Relaxed structures: Fm-3m Pd(100) on Pm-3m YMg(100)

2 cells of Pd(100) on 1 of YMg(100), with [010] along [010]; the film is strained by −2.4% and −2.4% in the plane and +3.6% along its normal. The learned potential PET-MAD placed the film on the substrate, for up to three pairs of terminations. DFT then relaxed up to 6 Å on each side of the interface, with the rest of the substrate held and the rest of the film rigid, and the same atoms of each slab alone.

The interface (4 Mg, 12 Pd and 4 Y atoms), relaxed in r2SCAN+rVV10:
20
Lattice="3.8025 0 0 0 3.8025 0 0 0 40.32" pbc="T T F"
Mg 1.901 1.901 7.409
Y 3.8 0 9.352
Mg 1.903 1.901 11.263
Y 0 0 13.136
Mg 1.901 1.901 15.037
Y 0.001 0.002 16.909
Mg 1.902 1.906 18.722
Y 0.002 0.009 20.841
Pd 1.902 0.018 22.82
Pd 0.001 1.918 22.82
Pd 0.001 0.018 24.91
Pd 1.902 1.919 24.863
Pd 1.902 0.019 26.919
Pd 0.001 1.92 26.919
Pd 0 0.019 28.942
Pd 1.901 1.92 28.942
Pd 1.897 0.013 30.949
Pd 3.798 1.915 30.949
Pd 3.797 0.014 32.947
Pd 1.896 1.915 32.947

The slab of Pm-3m YMg(100) alone (4 Mg and 4 Y atoms), relaxed in r2SCAN+rVV10:
8
Lattice="3.8025 0 0 0 3.8025 0 0 0 26.88" pbc="T T F"
Mg 1.901 1.901 6.815
Y 3.8 0 8.759
Mg 1.903 1.901 10.67
Y 0 0 12.543
Mg 1.901 1.901 14.444
Y 3.8 0.001 16.338
Mg 1.904 1.901 18.234
Y 0.001 0.001 20.064

The strained slab of Fm-3m Pd(100) alone (12 Pd atoms), relaxed in r2SCAN+rVV10:
12
Lattice="3.8025 0 0 0 3.8025 0 0 0 23.04" pbc="T T F"
Pd 1.898 0.025 6.465
Pd 3.8 1.926 6.465
Pd 3.8 0.025 8.475
Pd 1.899 1.927 8.476
Pd 1.9 0.026 10.503
Pd 3.801 1.927 10.503
Pd 3.802 0.025 12.518
Pd 1.9 1.927 12.518
Pd 1.896 0.02 14.526
Pd 3.797 1.921 14.526
Pd 3.796 0.02 16.524
Pd 1.895 1.921 16.524

The interface (4 Mg, 12 Pd and 4 Y atoms), relaxed in r2SCAN+rVV10:
20
Lattice="3.8025 0 0 0 3.8025 0 0 0 38.4" pbc="T T F"
Y 3.8 0.002 7.066
Mg 1.901 1.904 8.893
Y 3.798 0.003 10.789
Mg 1.901 1.901 12.682
Y 0 0 14.583
Mg 1.903 1.899 16.494
Y 0.004 3.798 18.413
Mg 1.905 1.896 19.699
Pd 0.004 1.896 21.302
Pd 1.906 3.797 21.302
Pd 0.005 3.796 23.344
Pd 1.906 1.895 23.358
Pd 0.005 1.895 25.383
Pd 1.907 3.796 25.383
Pd 1.906 1.894 27.407
Pd 0.005 3.795 27.407
Pd 0.001 1.888 29.414
Pd 1.902 3.789 29.414
Pd 1.901 1.888 31.412
Pd 0 3.789 31.412

The slab of Pm-3m YMg(100) alone (4 Mg and 4 Y atoms), relaxed in r2SCAN+rVV10:
8
Lattice="3.8025 0 0 0 3.8025 0 0 0 26.88" pbc="T T F"
Y 3.8 0.002 6.819
Mg 1.901 1.904 8.646
Y 3.798 0.003 10.543
Mg 1.901 1.901 12.435
Y 0 0 14.336
Mg 1.902 1.901 16.211
Y 0.001 3.802 18.132
Mg 1.903 1.9 20.128
